Relaxed structures from a DFT study of these cases:
- a Si vacancy with added 2 H near the interface of Si3N4 on Si(001)
- a Si vacancy near the interface of Si3N4 on Si(001)

They can include metastable forms and reference structures, such as a clean host or a free molecule. Learned potentials proposed many of the starting structures, and made any amorphous part.

A periodic cell (H20N72Si162), relaxed in r2SCAN:
254
Lattice="11.5491 0 0 0 11.5491 0 0.5542 0.4135 28.1478" pbc="T T T"
N 6.859 3.523 0.031
Si 6.566 8.941 0.042
N 11.399 5.021 0.095
N 6.557 10.63 0.126
H 0.099 5.986 0.279
N 4.034 3.93 0.466
N 4.151 0.209 0.573
Si 9.713 0.448 0.807
Si 9.92 4.543 0.98
Si 9.723 8.462 0.969
Si 2.475 3.454 1.148
Si 5.636 3.787 1.215
Si 2.542 11.509 1.239
Si 2.801 7.709 1.332
Si 5.638 11.4 1.415
Si 5.202 7.819 1.539
Si 9.958 2.354 2.228
Si 2.112 5.647 2.353
Si 9.76 6.373 2.378
Si 5.871 5.792 2.51
Si 9.623 10.186 2.494
Si 5.98 1.901 2.58
Si 2.145 9.62 2.582
Si 2.255 1.792 2.707
Si 5.699 9.658 2.93
Si 8.02 2.137 3.732
Si 0.166 6.024 3.714
Si 0.187 2.118 3.801
Si 7.857 6.024 3.771
Si 0.08 9.846 3.791
Si 3.953 5.745 3.894
Si 7.807 9.82 3.956
Si 4.131 1.904 4.06
Si 3.824 9.705 4.225
Si 0.158 4.075 5.127
Si 7.903 4.052 5.122
Si 0.139 0.192 5.212
Si 7.867 0.241 5.232
Si 0.135 7.88 5.173
Si 7.819 7.853 5.242
Si 4.026 3.898 5.308
Si 3.925 7.668 5.327
Si 3.981 0.093 5.5
Si 9.794 4.02 6.529
Si 9.774 0.144 6.616
Si 2.042 3.993 6.575
Si 5.995 3.994 6.572
Si 2.002 7.799 6.633
Si 5.904 7.796 6.612
Si 9.754 7.803 6.573
Si 1.99 0.164 6.701
Si 5.986 0.15 6.695
Si 9.761 2.118 7.936
Si 2.009 2.115 8
Si 5.942 2.109 7.996
Si 2.032 5.88 7.985
Si 5.934 5.886 7.978
Si 9.745 5.888 7.972
Si 2.04 9.724 7.985
Si 5.941 9.714 7.981
Si 9.754 9.719 7.954
Si 3.975 2.108 9.315
Si 11.644 2.122 9.35
Si 3.99 5.89 9.323
Si 11.666 5.902 9.334
Si 3.994 9.724 9.316
Si 11.667 9.69 9.334
Si 7.858 2.103 9.355
Si 7.815 5.847 9.38
Si 7.841 9.684 9.361
Si 3.992 11.682 10.605
Si 7.845 11.681 10.629
Si 11.647 11.67 10.583
Si 3.96 4 10.736
Si 11.636 4.042 10.736
Si 3.998 7.793 10.71
Si 7.741 3.956 10.837
Si 7.847 7.751 10.751
Si 11.704 7.78 10.752
Si 2.029 11.688 11.887
Si 9.763 11.637 11.971
Si 5.91 11.682 11.969
Si 9.727 4.043 12.105
Si 2.032 4.087 12.076
Si 5.903 7.706 12.107
Si 9.777 7.749 12.114
Si 2.104 7.803 12.128
Si 5.75 3.853 12.273
Si 1.946 2.059 13.203
Si 9.729 2.032 13.264
Si 6 9.747 13.254
Si 2.082 9.842 13.319
Si 9.801 9.727 13.357
Si 5.693 1.8 13.625
Si 5.837 5.82 13.613
Si 2.119 5.917 13.62
Si 9.772 5.895 13.606
H 3.102 2.019 14.128
Si 4.086 10.069 14.52
Si 7.807 1.952 14.557
Si 11.642 2.031 14.579
Si 7.878 9.702 14.683
Si 11.724 9.777 14.708
Si 7.791 5.813 14.944
Si 11.741 5.935 14.991
Si 4 5.987 15.159
H 3.913 3.112 15.516
Si 4.273 0.49 15.836
Si 4.14 8.289 15.951
Si 7.959 11.676 15.953
Si 11.696 11.74 15.993
Si 7.865 3.704 16.079
Si 11.725 3.805 16.085
Si 7.788 7.846 16.164
Si 11.856 7.994 16.25
Si 3.986 3.967 16.738
H 9.61 9.79 17.135
Si 2.09 0.351 17.307
Si 9.77 0.684 17.294
Si 9.817 3.157 17.284
Si 9.761 8.304 17.317
Si 6.106 11.731 17.348
Si 2.398 8.731 17.369
Si 5.921 8.562 17.454
Si 6.172 3.247 17.658
Si 1.826 3.384 17.734
N 6.05 10.169 18.164
N 2.193 10.343 18.179
N 6.291 1.57 18.448
N 1.677 1.699 18.445
N 2.81 7.479 18.526
N 5.681 7.416 18.739
H 6.414 6.714 18.806
N 9.824 4.019 18.867
N 1.338 4.591 18.94
H 11.616 7.245 18.903
H 6.74 10.134 18.923
N 6.671 4.366 18.951
N 4.036 5.139 19.441
Si 4.208 6.874 19.406
N 11.204 9.91 19.407
Si 9.994 11.171 19.396
Si 1.397 7.392 19.523
Si 9.886 8.731 19.617
Si 8.247 4.09 19.667
Si 1.323 10.211 19.734
Si 11.347 4.283 19.755
Si 0.838 1.407 20.021
N 8.826 10.099 20.132
N 10.732 0.89 20.22
Si 6.439 1.706 20.206
Si 5.391 4.332 20.193
Si 2.479 4.946 20.266
H 10.102 1.667 20.393
N 1.719 8.803 20.508
N 7.851 2.636 20.602
N 0.54 2.958 20.64
N 5.131 2.731 20.697
N 1.768 6.396 20.812
N 1.661 11.582 20.768
H 4.037 10.282 20.866
N 9.336 7.776 20.983
H 6.167 8.69 21.019
N 8.418 5.064 21.085
N 4.191 7.207 21.186
N 10.978 5.086 21.273
N 6.02 0.585 21.5
Si 2.619 7.782 21.517
H 6.539 5.815 21.617
Si 8.392 9.235 21.592
N 5.799 5.127 21.674
Si 9.621 6.165 21.683
N 6.663 9.25 21.712
N 3.1 4.412 21.809
N 4.021 10.415 21.879
Si 11.275 3.497 22.033
Si 8.328 3.598 21.984
Si 4.915 1.818 22.153
Si 4.302 5.735 22.215
Si 2.686 11.499 22.218
Si 5.734 10.592 22.283
N 3.201 1.601 22.359
N 9.811 2.781 22.368
H 11.605 8.798 22.505
Si 2.528 3.13 22.826
H 11.036 11.585 22.797
N 11.324 7.986 23.045
N 2.426 8.108 23.105
N 0.844 3.05 23.206
N 8.986 9.547 23.233
N 9.308 6.425 23.419
N 8.016 3.813 23.696
N 5.462 2.044 23.818
Si 9.835 8.091 23.832
N 2.118 10.86 23.794
N 10.908 11.53 23.808
N 8.242 0.95 23.858
Si 9.128 2.418 23.891
N 4.231 5.964 23.921
Si 1.126 7.447 23.922
N 6.076 10.831 23.998
N 1.374 5.804 24.085
H 4.449 7.93 24.232
Si 9.245 11.086 24.181
Si 2.688 9.269 24.311
Si 6.607 0.89 24.446
N 3.099 3.543 24.37
H 0.608 5.294 24.515
Si 8.406 5.329 24.475
Si 2.837 5.215 24.747
N 4.32 8.832 24.682
Si 12.005 2.755 24.83
Si 0.816 11.55 24.769
N 7.055 6.3 24.886
Si 5.505 5.644 25.021
N 10.298 2.517 25.061
Si 4.478 2.801 25.068
N 1.425 8.449 25.319
Si 5.576 9.775 25.279
N 1.308 1.495 25.528
N 10.113 8.4 25.555
N 5.248 4.143 25.794
N 11.959 4.096 25.893
N 8.822 10.838 25.858
N 9.12 4.879 26.011
N 11.901 10.721 26.142
N 6.587 1.008 26.191
Si 10.321 3.724 26.244
N 3.935 1.735 26.314
N 6.996 8.838 26.28
Si 11.679 9.042 26.258
Si 6.782 7.075 26.445
Si 8.833 9.225 26.355
N 2.821 5.343 26.489
N 4.759 10.581 26.512
N 5.204 6.521 26.574
Si 2.314 1.719 26.939
Si 5.042 0.633 26.999
H 4.052 10.033 26.984
Si 8.008 11.934 27.036
Si 4.449 5.064 27.074
Si 1.422 4.579 27.158
H 10.282 3.245 27.623
Si 8.585 5.072 27.68
N 7.801 6.577 27.691
Si 12.001 11.078 27.823
N 9.037 1.323 27.909
N 2.058 3.181 27.936
H 2.97 8.3 28.049
N 11.608 9.25 28.025
N 2.04 11.884 27.991
H 7.755 2.969 28.125
H 8.399 7.303 28.076
N 8.849 8.997 28.065

A periodic cell (H20N72Si162), relaxed in r2SCAN:
254
Lattice="11.5491 0 0 0 11.5491 0 0.5542 0.4135 28.1478" pbc="T T T"
N 6.865 3.531 0.025
N 11.407 5.031 0.079
Si 6.574 8.953 0.055
N 6.565 10.641 0.121
H 0.125 5.987 0.28
N 4.046 3.935 0.456
N 4.167 0.227 0.567
Si 9.722 0.46 0.8
Si 9.935 4.557 0.983
Si 9.731 8.466 0.975
Si 2.488 3.466 1.145
Si 5.647 3.801 1.215
Si 2.559 11.525 1.239
Si 2.822 7.733 1.327
Si 5.654 11.421 1.414
Si 5.217 7.837 1.55
Si 9.975 2.37 2.224
Si 2.135 5.669 2.341
Si 9.779 6.39 2.377
Si 5.891 5.81 2.51
Si 9.639 10.208 2.483
Si 5.998 1.922 2.583
Si 2.173 9.645 2.577
Si 2.274 1.812 2.706
Si 5.723 9.685 2.931
Si 8.041 2.167 3.732
Si 0.196 6.059 3.7
Si 0.209 2.153 3.795
Si 7.88 6.052 3.771
Si 0.108 9.892 3.769
Si 3.972 5.775 3.889
Si 7.832 9.855 3.955
Si 4.151 1.935 4.062
Si 3.847 9.74 4.224
Si 0.189 4.116 5.115
Si 7.934 4.086 5.123
Si 0.18 7.93 5.136
Si 0.17 0.228 5.203
Si 7.898 0.275 5.234
Si 7.858 7.889 5.237
Si 4.052 3.934 5.307
Si 3.955 7.704 5.32
Si 4.01 0.126 5.501
Si 9.834 4.071 6.522
Si 9.82 7.86 6.537
Si 9.814 0.186 6.611
Si 2.068 4.038 6.571
Si 6.024 4.038 6.569
Si 2.028 7.85 6.618
Si 5.936 7.84 6.599
Si 2.017 0.206 6.698
Si 6.016 0.191 6.695
Si 9.811 2.166 7.923
Si 9.817 5.968 7.938
Si 9.809 9.756 7.94
Si 2.045 2.16 7.993
Si 5.98 2.155 7.99
Si 2.063 5.938 7.971
Si 5.974 5.941 7.967
Si 2.074 9.768 7.983
Si 5.977 9.754 7.977
Si 4.01 2.163 9.307
Si 7.912 2.165 9.327
Si 11.713 5.947 9.344
Si 4.017 5.957 9.301
Si 7.895 5.959 9.318
Si 7.896 9.734 9.332
Si 11.711 9.738 9.346
Si 4.028 9.781 9.315
Si 11.688 2.166 9.351
Si 4.048 0.191 10.602
Si 7.892 0.176 10.579
Si 11.698 0.172 10.602
Si 4.024 4.075 10.703
Si 7.863 4.088 10.727
Si 11.712 4.081 10.75
Si 4.024 7.85 10.711
Si 7.868 7.825 10.752
Si 11.735 7.824 10.769
Si 2.089 0.195 11.903
Si 5.989 0.3 11.923
Si 9.789 11.684 11.956
Si 5.924 4.021 12.09
Si 2.115 4.104 12.093
Si 9.787 4.065 12.093
Si 5.912 7.841 12.131
Si 9.794 7.785 12.12
Si 2.139 7.847 12.152
Si 2.032 2.092 13.264
Si 9.75 2.057 13.283
Si 9.79 9.772 13.347
Si 2.082 9.894 13.337
Si 5.983 9.923 13.254
Si 5.702 2.103 13.392
Si 2.146 5.935 13.643
Si 5.872 5.893 13.576
Si 9.791 5.908 13.599
H 3.202 2.091 14.174
Si 7.75 2.013 14.452
Si 11.675 2.012 14.571
Si 4.062 10.183 14.562
Si 7.856 9.757 14.671
Si 11.703 9.794 14.706
Si 7.799 5.834 14.93
Si 11.751 5.924 14.997
Si 4.033 6.034 15.186
H 4.222 1.695 15.688
Si 7.843 11.746 15.905
Si 7.835 3.702 16.042
Si 4.124 8.355 15.964
Si 11.639 11.732 16.023
Si 11.712 3.774 16.083
Si 7.77 7.869 16.128
Si 11.822 7.989 16.235
Si 4.039 0.336 16.263
H 9.594 9.802 17.157
Si 9.675 0.675 17.285
Si 9.776 3.139 17.276
Si 9.726 8.31 17.306
Si 3.977 4.264 17.419
Si 2.333 8.701 17.379
Si 6.074 11.671 17.433
Si 1.975 11.795 17.424
Si 5.929 8.548 17.456
Si 6.202 3.188 17.683
Si 1.746 3.284 17.773
N 6.145 10.111 18.235
N 2.088 10.246 18.274
N 6.345 1.531 18.489
N 1.578 1.631 18.52
N 2.752 7.422 18.519
N 5.639 7.349 18.695
H 6.389 6.673 18.816
N 9.793 3.988 18.881
N 1.271 4.536 18.943
H 11.562 7.179 18.885
H 6.925 10.061 18.904
N 6.691 4.331 18.963
N 4.002 5.032 19.246
Si 4.162 6.852 19.359
Si 9.911 11.159 19.412
Si 1.333 7.333 19.517
N 11.114 9.892 19.461
Si 9.808 8.711 19.615
Si 8.245 4.062 19.702
Si 11.29 4.242 19.774
Si 1.226 10.147 19.798
Si 0.752 1.356 20.082
N 8.732 10.071 20.13
Si 6.45 1.662 20.235
Si 5.404 4.256 20.165
N 10.644 0.859 20.276
Si 2.398 4.876 20.253
H 10.022 1.639 20.461
N 1.626 8.72 20.535
N 7.835 2.619 20.65
N 5.115 2.68 20.688
N 0.5 2.929 20.671
N 1.727 6.327 20.797
N 1.576 11.524 20.827
H 4.029 10.282 20.852
N 9.296 7.756 20.994
H 6.161 8.705 20.988
N 8.395 5.048 21.115
N 4.128 7.114 21.123
N 10.948 5.068 21.284
N 6.009 0.545 21.513
H 6.514 5.791 21.53
Si 2.564 7.715 21.513
N 5.761 5.115 21.597
Si 8.358 9.211 21.613
Si 9.599 6.155 21.701
N 6.628 9.198 21.748
N 3.11 4.364 21.754
N 3.999 10.387 21.869
Si 8.313 3.588 22.023
Si 11.255 3.494 22.062
Si 4.899 1.774 22.155
Si 4.282 5.692 22.193
Si 2.66 11.46 22.227
N 3.183 1.565 22.347
Si 5.711 10.556 22.299
N 9.797 2.78 22.404
H 11.602 8.776 22.501
Si 2.519 3.095 22.814
H 11.038 11.566 22.8
N 11.322 7.969 23.047
N 2.435 8.068 23.102
N 0.841 3.043 23.216
N 8.978 9.533 23.239
N 9.31 6.413 23.434
N 7.997 3.803 23.728
N 5.457 2.022 23.806
Si 9.836 8.081 23.841
N 2.117 10.828 23.804
N 10.91 11.517 23.811
N 8.238 0.936 23.857
Si 9.116 2.406 23.923
N 4.24 5.937 23.89
Si 1.122 7.424 23.926
N 6.067 10.811 24.003
N 1.38 5.779 24.066
H 4.463 7.917 24.228
Si 9.247 11.075 24.184
N 3.114 3.529 24.338
Si 2.689 9.238 24.314
Si 6.603 0.87 24.442
H 0.621 5.265 24.507
Si 8.408 5.323 24.495
Si 2.844 5.195 24.734
N 4.323 8.815 24.682
Si 11.999 2.738 24.841
Si 0.82 11.534 24.773
N 7.058 6.299 24.884
Si 5.511 5.638 25.012
N 10.294 2.503 25.083
Si 4.484 2.79 25.058
N 1.424 8.424 25.319
Si 5.575 9.76 25.293
N 1.317 1.483 25.523
N 10.116 8.395 25.56
N 5.25 4.137 25.778
N 11.964 4.087 25.89
N 8.826 10.833 25.858
N 9.132 4.88 26.021
N 11.915 10.708 26.145
N 6.59 1.004 26.182
N 3.939 1.73 26.303
Si 10.327 3.721 26.259
N 6.995 8.838 26.279
Si 11.685 9.031 26.266
Si 6.779 7.076 26.444
Si 8.834 9.222 26.361
N 2.828 5.331 26.469
N 4.753 10.577 26.513
N 5.2 6.518 26.555
Si 2.322 1.716 26.939
Si 5.048 0.631 26.997
H 4.057 10.032 27.005
Si 8.016 11.938 27.033
Si 4.454 5.059 27.064
Si 1.429 4.576 27.154
H 10.301 3.255 27.642
Si 8.595 5.081 27.69
N 7.802 6.581 27.685
Si 12.012 11.077 27.827
N 9.049 1.333 27.893
N 2.07 3.183 27.929
H 3 8.332 28.042
N 11.617 9.246 28.029
N 2.052 11.885 27.991
H 7.761 2.977 28.124
H 8.386 7.312 28.082
N 8.854 8.999 28.068

A periodic cell (H20N72Si162), relaxed in r2SCAN:
254
Lattice="11.5491 0 0 0 11.5491 0 0.5542 0.4135 28.1478" pbc="T T T"
N 6.86 3.53 0.025
N 11.401 5.031 0.079
Si 6.57 8.952 0.056
N 6.561 10.64 0.122
H 0.118 5.987 0.28
N 4.041 3.936 0.456
N 4.162 0.226 0.567
Si 9.717 0.46 0.802
Si 9.928 4.557 0.983
Si 9.726 8.466 0.975
Si 2.482 3.467 1.145
Si 5.642 3.801 1.216
Si 2.554 11.526 1.24
Si 2.817 7.733 1.328
Si 5.649 11.42 1.414
Si 5.213 7.837 1.551
Si 9.969 2.37 2.225
Si 2.129 5.67 2.341
Si 9.773 6.39 2.377
Si 5.886 5.81 2.51
Si 9.634 10.207 2.483
Si 5.992 1.922 2.583
Si 2.167 9.646 2.578
Si 2.269 1.812 2.706
Si 5.718 9.685 2.933
Si 8.036 2.168 3.734
Si 0.189 6.058 3.699
Si 0.203 2.153 3.795
Si 7.873 6.054 3.772
Si 0.103 9.892 3.769
Si 3.966 5.776 3.889
Si 7.826 9.855 3.956
Si 4.145 1.936 4.062
Si 3.841 9.74 4.225
Si 0.185 4.116 5.115
Si 7.93 4.088 5.125
Si 0.172 7.929 5.134
Si 0.166 0.229 5.203
Si 7.894 0.275 5.236
Si 7.848 7.89 5.241
Si 4.045 3.934 5.308
Si 3.945 7.704 5.321
Si 4.003 0.127 5.502
Si 9.831 4.072 6.523
Si 9.814 7.859 6.537
Si 9.811 0.187 6.612
Si 2.061 4.038 6.573
Si 6.018 4.04 6.568
Si 2.016 7.849 6.617
Si 5.925 7.841 6.604
Si 2.011 0.207 6.701
Si 6.01 0.191 6.694
Si 9.819 2.167 7.923
Si 9.821 5.967 7.94
Si 9.813 9.755 7.939
Si 2.036 2.161 7.998
Si 5.972 2.156 7.987
Si 2.046 5.939 7.971
Si 5.958 5.938 7.972
Si 2.058 9.765 7.981
Si 5.961 9.756 7.981
Si 4.006 2.163 9.308
Si 7.912 2.166 9.313
Si 3.996 5.955 9.305
Si 7.89 5.967 9.308
Si 7.893 9.723 9.319
Si 4.005 9.78 9.316
Si 11.687 2.166 9.366
Si 11.709 5.934 9.36
Si 11.707 9.747 9.36
Si 3.983 0.191 10.603
Si 7.921 0.169 10.553
Si 11.721 0.179 10.624
Si 3.971 4.073 10.707
Si 7.893 4.094 10.708
Si 4.001 7.85 10.713
Si 11.743 4.071 10.778
Si 7.864 7.824 10.757
Si 11.731 7.823 10.767
Si 5.981 0.196 11.833
Si 2.073 0.294 11.984
Si 5.921 4.114 12.018
Si 9.796 11.687 11.957
Si 9.798 4.064 12.097
Si 5.896 7.839 12.126
Si 9.794 7.786 12.122
Si 2.116 4.004 12.176
Si 2.124 7.847 12.161
Si 5.95 2.101 13.17
Si 9.783 2.058 13.289
Si 9.797 9.774 13.347
Si 2.074 9.913 13.317
Si 5.976 9.905 13.271
Si 2.29 2.076 13.506
Si 2.139 5.917 13.63
Si 5.864 5.91 13.595
Si 9.799 5.909 13.6
H 4.644 2.087 13.908
Si 7.818 2.001 14.518
Si 11.755 2.021 14.518
Si 4.045 10.193 14.559
Si 7.863 9.748 14.668
Si 11.711 9.805 14.708
Si 7.804 5.841 14.927
Si 11.756 5.919 15.002
Si 4.011 6.043 15.191
H 4.272 1.722 15.733
Si 7.837 11.715 15.934
Si 4.126 8.365 15.964
Si 11.638 11.761 16
Si 7.825 3.724 16.064
Si 11.704 3.757 16.065
Si 7.771 7.87 16.134
Si 11.823 7.992 16.229
Si 4.047 0.349 16.256
H 9.594 9.803 17.155
Si 9.681 0.676 17.284
Si 9.776 3.14 17.275
Si 9.732 8.312 17.305
Si 1.968 0.258 17.408
Si 3.966 4.266 17.419
Si 2.332 8.708 17.374
Si 5.927 8.545 17.462
Si 6.058 11.658 17.452
Si 6.187 3.185 17.691
Si 1.735 3.292 17.761
N 6.146 10.101 18.253
N 2.089 10.258 18.262
N 6.338 1.53 18.493
N 1.578 1.638 18.513
N 2.752 7.427 18.514
N 5.638 7.34 18.693
H 6.383 6.658 18.808
N 9.788 3.989 18.88
N 1.264 4.542 18.938
H 11.561 7.185 18.881
H 6.931 10.05 18.917
N 6.684 4.331 18.966
N 3.997 5.033 19.246
Si 4.159 6.853 19.357
Si 9.913 11.162 19.41
Si 1.333 7.338 19.51
N 11.116 9.894 19.459
Si 9.81 8.713 19.615
Si 8.241 4.062 19.702
Si 11.287 4.245 19.771
Si 1.23 10.154 19.789
Si 0.755 1.361 20.076
N 8.734 10.074 20.131
Si 6.448 1.664 20.239
Si 5.397 4.259 20.169
N 10.647 0.863 20.271
Si 2.391 4.878 20.251
H 10.024 1.643 20.453
N 1.631 8.727 20.527
N 7.832 2.62 20.651
N 5.112 2.682 20.692
N 0.5 2.933 20.668
N 1.723 6.332 20.793
N 1.579 11.528 20.821
H 4.027 10.283 20.852
N 9.293 7.758 20.993
H 6.159 8.706 20.988
N 8.391 5.05 21.115
N 4.125 7.117 21.121
N 10.944 5.07 21.282
N 6.006 0.547 21.515
H 6.507 5.795 21.53
Si 2.561 7.72 21.508
N 5.757 5.118 21.599
Si 8.356 9.213 21.612
Si 9.596 6.157 21.7
N 6.626 9.2 21.747
N 3.104 4.368 21.752
N 3.997 10.389 21.869
Si 8.31 3.589 22.022
Si 11.253 3.495 22.06
Si 4.895 1.775 22.158
Si 4.276 5.695 22.193
Si 2.657 11.462 22.224
N 3.179 1.567 22.348
Si 5.709 10.557 22.3
N 9.795 2.781 22.402
H 11.598 8.78 22.502
Si 2.516 3.098 22.812
H 11.034 11.568 22.8
N 11.318 7.971 23.045
N 2.43 8.071 23.098
N 0.838 3.045 23.215
N 8.975 9.534 23.239
N 9.306 6.414 23.433
N 7.994 3.803 23.727
N 5.453 2.022 23.808
Si 9.832 8.082 23.841
N 2.113 10.83 23.802
N 10.907 11.518 23.811
N 8.234 0.937 23.858
Si 9.113 2.407 23.922
N 4.235 5.939 23.89
Si 1.118 7.426 23.924
N 6.064 10.812 24.004
N 1.376 5.781 24.065
H 4.458 7.919 24.227
Si 9.243 11.075 24.184
N 3.11 3.531 24.337
Si 2.685 9.24 24.311
Si 6.6 0.871 24.444
H 0.616 5.267 24.505
Si 8.404 5.323 24.494
Si 2.839 5.197 24.734
N 4.319 8.816 24.68
Si 11.996 2.74 24.84
Si 0.816 11.535 24.773
N 7.053 6.299 24.884
Si 5.506 5.64 25.011
N 10.291 2.504 25.082
Si 4.48 2.791 25.059
N 1.42 8.426 25.317
Si 5.571 9.761 25.293
N 1.313 1.484 25.523
N 10.113 8.396 25.559
N 5.245 4.138 25.778
N 11.96 4.089 25.889
N 8.822 10.834 25.858
N 9.127 4.88 26.02
N 11.911 10.709 26.145
N 6.585 1.004 26.184
N 3.935 1.732 26.305
Si 10.323 3.722 26.258
N 6.991 8.838 26.279
Si 11.681 9.032 26.265
Si 6.774 7.076 26.444
Si 8.83 9.222 26.361
N 2.822 5.332 26.469
N 4.749 10.577 26.514
N 5.196 6.519 26.555
Si 2.317 1.717 26.939
Si 5.043 0.631 26.998
H 4.052 10.032 27.005
Si 8.011 11.938 27.034
Si 4.449 5.06 27.064
Si 1.424 4.577 27.154
H 10.297 3.254 27.64
Si 8.589 5.081 27.69
N 7.796 6.581 27.686
Si 12.008 11.077 27.827
N 9.045 1.333 27.894
N 2.065 3.184 27.929
H 2.996 8.331 28.043
N 11.613 9.245 28.028
N 2.047 11.886 27.992
H 7.756 2.976 28.125
H 8.382 7.311 28.081
N 8.85 8.998 28.067
